Relaxed surfaces of Fr2Mg2S3O12 (P213)

Miller indices refer to the conventional cell with roughly a = 10.3 Å. A slab's termination, or an adsorbate's site, needn't be the most stable one. Unless it was free, the lattice is the bulk crystal's, which may come from another functional.

A (111) slab (16 Fr, 16 Mg, 96 O and 24 S atoms), relaxed in r2SCAN with the first 63 atoms held:
152
Lattice="14.4868 0 0 7.2434 12.546 0 0 0 29.544" pbc="T T F"
Mg 15.741 3.458 12.527
Mg 9.611 9.731 12.527
Mg 18.109 11.903 12.527
O 9.176 0.706 12.583
O 3.267 4.246 12.583
O 9.287 7.594 12.583
O 13.835 2.597 12.75
O 19.807 10.683 12.75
O 9.818 11.812 12.75
O 4.294 0.986 12.831
O 11.486 3.226 12.831
O 5.95 8.334 12.831
O 12.145 0.943 13.252
O 1.987 1.557 13.252
O 7.598 10.046 13.252
S 3.026 0.504 13.41
S 12.537 2.369 13.41
O 8.264 2.809 13.351
O 5.545 3.985 13.351
O 7.922 5.752 13.351
Mg 14.487 8.364 13.389
S 6.167 9.673 13.41
Fr 11.487 5.914 14.264
Fr 18.109 6.991 14.264
Fr 13.865 12.187 14.264
O 15.534 4.361 14.416
O 10.497 9.459 14.416
O 17.43 11.272 14.416
Mg 7.243 4.182 14.576
O 14.883 6.675 14.642
O 12.826 8.865 14.642
O 15.751 9.552 14.642
O 3.225 0.251 14.856
O 12.657 2.667 14.856
O 5.848 9.627 14.856
Fr 0 0 15.28
S 15.082 5.396 15.363
S 11.619 9.332 15.363
S 16.759 10.364 15.363
Fr 9.866 1.514 15.589
Fr 3.622 3.245 15.589
Fr 8.243 7.787 15.589
O 6.834 2.468 15.829
O 8.932 4.684 15.829
O 5.964 5.394 15.829
O 13.814 5.011 16.01
O 17.727 9.458 16.01
O 11.919 10.623 16.01
O 16.121 5.598 16.408
O 11.275 8.331 16.408
O 16.065 11.162 16.408
O 5.283 0.981 16.92
Mg 12.994 3.32 16.866
O 10.996 4.084 16.92
O 5.452 7.481 16.92
Mg 19.601 9.593 16.866
Mg 10.865 12.179 16.866
O 14.868 2.468 17.024
O 9.19 10.982 17.024
O 19.402 11.642 17.024
S 6.49 1.816 17.121
S 9.669 4.712 17.121
S 5.572 6.018 17.121
Fr 13.988 3.441 8.216
Fr 18.999 10.393 8.216
Fr 10.473 11.257 8.216
O 10.26 1.018 8.442
O 2.995 3.151 8.442
O 8.475 8.377 8.442
O 12.652 0.785 8.655
O 1.598 1.197 8.655
O 7.481 10.564 8.655
S 11.4 1.149 9.347
S 2.538 2.099 9.347
S 7.792 9.298 9.347
Fr 17.064 5.862 9.509
Fr 11.032 7.383 9.509
Fr 15.365 11.846 9.509
O 3.697 1.251 9.799
O 11.555 2.576 9.799
O 14.04 6.358 9.782
O 6.478 8.719 9.799
O 16.448 8.98 9.782
O 12.973 9.754 9.782
O 11.231 0.248 10.529
O 1.843 2.696 10.529
O 8.657 9.602 10.529
Fr 0 0 11.043
O 12.473 5.048 11.031
O 18.365 8.278 11.031
O 12.622 11.766 11.031
Mg 5.151 1.313 11.14
O 9.117 2.634 11.095
O 4.966 3.333 11.095
Mg 10.775 3.804 11.14
S 13.73 5.849 11.123
O 7.647 6.578 11.095
Mg 5.805 7.429 11.14
S 17.043 8.966 11.123
S 12.687 10.277 11.123
O 14.854 4.992 11.575
O 11.383 9.732 11.575
O 17.223 10.368 11.575
O 7.1 1.473 11.67
O 9.661 5.412 11.67
O 4.969 5.661 11.67
O 13.511 6.945 12.096
O 16.203 8.228 12.096
O 13.746 9.918 12.096
S 8.424 1.926 12.175
S 4.699 4.288 12.175
S 8.607 6.332 12.175
Fr 14.487 8.364 17.259
O 7.626 1.018 17.605
O 2.376 1.273 17.582
O 12.196 1.421 17.582
O 4.312 5.432 17.605
O 9.792 6.095 17.605
O 7.158 9.852 17.582
S 11.822 0.085 18.081
S 1.406 2.265 18.081
O 6.122 2.839 18.143
O 8.968 3.882 18.143
O 6.641 5.825 18.143
S 8.502 10.195 18.081
Mg 16.634 5.624 18.314
Mg 11.04 7.874 18.314
Mg 15.786 11.594 18.314
O 10.391 0.032 18.423
O 2.076 3.531 18.423
O 9.264 8.982 18.423
O 13.168 4.178 18.71
O 12.475 6.509 18.679
O 17.099 7.549 18.679
O 18.772 9.315 18.71
O 13.886 11.033 18.679
O 11.521 11.599 18.71
Mg 7.243 4.182 18.782
O 14.79 5.94 19.081
O 12.236 9.313 19.081
O 16.435 9.839 19.081
O 15.241 1.722 19.307
S 13.369 5.493 19.338
S 17.532 8.832 19.338
S 12.559 10.767 19.338
O 8.358 11.032 19.307
O 19.862 12.338 19.307
Mg 0 0 19.562
O 13.127 5.483 20.765
O 17.661 8.627 20.765
O 12.672 10.982 20.765
Fr 14.487 8.364 21.414

A (100) slab (8 Fr, 8 Mg, 48 O and 12 S atoms), relaxed in r2SCAN with the first 30 atoms held:
76
Lattice="10.2437 0 0 0 10.2437 0 0 0 28.0245" pbc="T T F"
S 6.416 5.35 11.876
Fr 6.976 1.854 12.158
Mg 3.448 3.448 12.338
O 0.169 0.709 12.352
O 7.664 9.145 12.392
S 0.228 2.136 12.718
O 1.62 2.58 12.913
Mg 1.056 9.188 12.957
O 6.782 5.291 13.304
O 2.772 5.161 13.472
Fr 9.804 5.562 13.572
O 2.188 7.495 13.612
O 9.535 8.584 13.843
S 8.107 8.95 13.784
O 9.703 2.35 13.974
O 4.581 2.772 14.051
S 2.985 6.416 14.24
O 4.413 6.782 14.182
O 7.31 7.871 14.412
Fr 4.682 9.804 14.452
O 7.894 10.205 14.553
O 1.66 10.074 14.721
O 6.742 2.542 15.111
Mg 6.177 6.177 15.068
S 5.35 2.985 15.306
O 2.542 6.221 15.632
Mg 8.57 1.674 15.686
O 5.291 4.413 15.672
Fr 1.854 3.267 15.867
S 1.294 10.016 16.149
Fr 0.623 0.608 8.303
O 2.374 5.011 8.413
O 2.595 2.625 8.787
O 0.282 7.86 8.832
O 0.464 3.715 9.132
S 1.989 3.867 9.22
O 3.278 0.001 9.694
O 8.41 8.3 9.884
S 9.798 7.763 10.077
Fr 3.151 7.038 10.243
Mg 9.467 4.446 10.402
O 9.692 6.343 10.524
O 2.303 4.131 10.68
Mg 6.73 8.488 10.883
S 3.8 0.153 11.032
O 7.53 4.743 11.09
O 5.156 9.686 11.097
O 0.25 8.486 11.161
O 6.182 6.733 11.418
O 4.038 1.551 11.455
O 5.189 4.566 11.646
O 9.808 2.949 11.665
O 2.92 9.733 12.031
O 8.041 5.633 15.993
O 0.067 0.555 16.379
O 4.686 2.173 16.359
O 9.16 3.571 16.569
O 1.06 8.633 16.606
O 2.408 0.379 16.934
O 0.034 5.68 16.927
O 5.372 6.879 16.864
S 8.921 4.969 16.993
Mg 1.608 6.877 17.141
O 7.425 0.991 17.345
O 4.57 9.023 17.5
Mg 4.345 0.676 17.622
Fr 8.273 8.328 17.782
S 4.676 7.603 17.947
O 3.288 7.065 18.14
O 8.4 5.121 18.33
S 7.111 1.255 18.804
O 5.586 1.407 18.893
O 7.717 2.497 19.238
O 5.404 7.506 19.193
O 7.496 0.111 19.612
Fr 5.745 4.514 19.722

A (110) slab (16 Fr, 16 Mg, 96 O and 24 S atoms), relaxed in r2SCAN with the first 89 atoms held:
152
Lattice="10.2437 0 0 0 14.4868 0 0 0 33.5025" pbc="T T F"
S 6.416 8.915 12.583
O 2.373 1.83 12.668
Mg 8.57 3.622 12.678
S 10.016 11.461 12.737
O 6.742 4.642 12.885
Fr 3.267 10.865 12.933
O 8.624 11.912 12.912
S 5.35 4.818 13.337
O 6.221 10.213 13.254
O 4.722 3.491 13.536
O 7.702 1.923 13.564
O 2.772 7.653 13.578
O 6.782 7.864 13.551
Mg 4.066 1.493 13.933
Fr 1.854 4.621 13.933
Fr 9.804 7.865 13.933
Mg 6.796 12.119 13.933
O 0.4 11.262 14.063
O 7.472 14.132 14.342
Fr 0.44 0 14.554
O 9.145 4.3 14.584
O 5.291 5.569 14.605
O 3.462 14.106 14.553
S 7.258 1.076 14.686
O 5.83 1.294 14.986
S 2.985 7.997 15.009
O 4.413 8.297 15.226
O 5.083 12.443 15.212
O 2.188 9.204 15.328
Mg 6.177 7.243 15.425
O 2.934 2.227 15.593
O 7.664 11.234 15.631
S 3.828 13.137 15.604
O 2.749 12.129 15.724
O 7.871 5.979 15.763
O 8.056 1.395 15.893
S 8.95 4.971 15.882
O 2.542 6.875 15.855
Mg 1.056 10.865 16.061
O 7.31 8.904 16.159
O 10.205 5.666 16.275
O 9.535 9.811 16.261
O 0.709 2.328 16.5
S 8.107 10.111 16.478
S 2.136 2.545 16.8
Fr 5.562 3.622 16.932
O 8.584 4.003 16.933
O 0.169 12.54 16.882
O 4.023 13.808 16.903
O 2.35 3.976 17.145
O 5.522 6.847 17.424
Mg 9.188 2.129 17.554
Mg 1.674 5.989 17.554
Fr 4.682 10.243 17.554
Fr 6.976 13.488 17.554
O 2.58 1.699 17.923
O 1.66 10.244 17.935
O 7.894 10.456 17.909
O 9.844 0.131 17.951
S 0.228 13.291 18.15
O 1.099 7.895 18.233
O 3.502 6.196 18.574
Fr 8.389 7.243 18.553
O 1.62 13.467 18.601
Mg 3.448 0 18.809
O 7.495 1.792 18.819
S 4.894 6.648 18.75
S 1.294 9.193 18.904
O 5.161 1.28 19.132
O 10.074 2.949 19.229
O 0.54 5.256 19.243
O 9.703 12.554 19.189
O 5.662 5.609 19.487
O 4.952 7.916 19.501
O 4.581 12.798 19.542
O 0.039 9.585 19.598
S 6.416 1.672 19.827
O 2.373 9.074 19.912
Mg 8.57 10.865 19.922
S 10.016 4.217 19.98
O 6.742 11.885 20.129
Fr 3.267 3.622 20.177
O 8.624 4.669 20.156
O 6.221 2.97 20.497
S 5.35 12.061 20.58
O 2.772 0.409 20.821
O 6.782 0.621 20.795
O 7.702 9.166 20.808
O 4.722 10.734 20.779
O 2.666 9.672 8.31
O 0.183 5.355 9.381
O 0.47 9.596 9.357
Fr 5.304 10.988 9.436
S 1.928 9.862 9.541
O 2.09 11.295 9.991
Fr 6.769 5.937 10.089
O 5.652 14.049 10.133
O 1.78 2.886 10.562
O 2.471 8.967 10.617
S 0.134 5.898 10.706
O 9.54 7.163 10.7
Mg 9.379 9.03 10.701
Mg 1.862 13.192 10.807
O 1.224 0.546 10.94
Fr 8.412 0.081 11.149
O 1.462 6.247 11.283
O 3.685 13.323 11.267
O 7.49 9.03 11.522
S 5.062 13.877 11.464
S 1.389 1.931 11.56
O 9.627 5.011 11.654
Mg 3.289 7.27 11.782
O 5.173 8.526 11.835
O 10.119 10.209 11.977
O 0.485 12.522 11.984
O 5.026 0.636 12.22
O 0.036 2.259 12.153
O 5.826 12.817 12.19
O 4.608 5.591 12.264
Mg 4.219 8.698 21.115
O 0.421 4.006 21.277
Mg 6.817 4.921 21.307
O 7.338 6.851 21.325
Fr 9.834 0.411 21.44
O 8.96 11.704 21.769
O 5.285 12.822 21.832
S 7.287 8.231 21.881
O 3.349 7.072 22.069
O 5.856 8.514 22.245
S 3.003 0.671 22.277
O 4.871 5.178 22.308
Fr 1.579 11.153 22.51
O 4.443 0.927 22.578
O 2.289 1.959 22.631
Mg 6.278 14.46 22.556
O 7.684 4.067 22.9
S 3.755 5.94 22.945
Mg 1.135 3.551 22.977
O 2.59 4.972 23.058
O 8.132 8.321 23.054
S 8.316 11.963 23.118
O 7.826 13.393 23.089
O 2.464 14.074 23.072
O 7.506 1.701 23.358
O 7.184 11.086 23.358
O 9.651 2.839 23.635
S 8.155 2.972 23.786
O 9.37 11.854 24.124
O 4.13 6.384 24.279
Fr 4.857 3.215 24.875
O 7.833 3.271 25.172
Fr 6.327 8.991 25.194
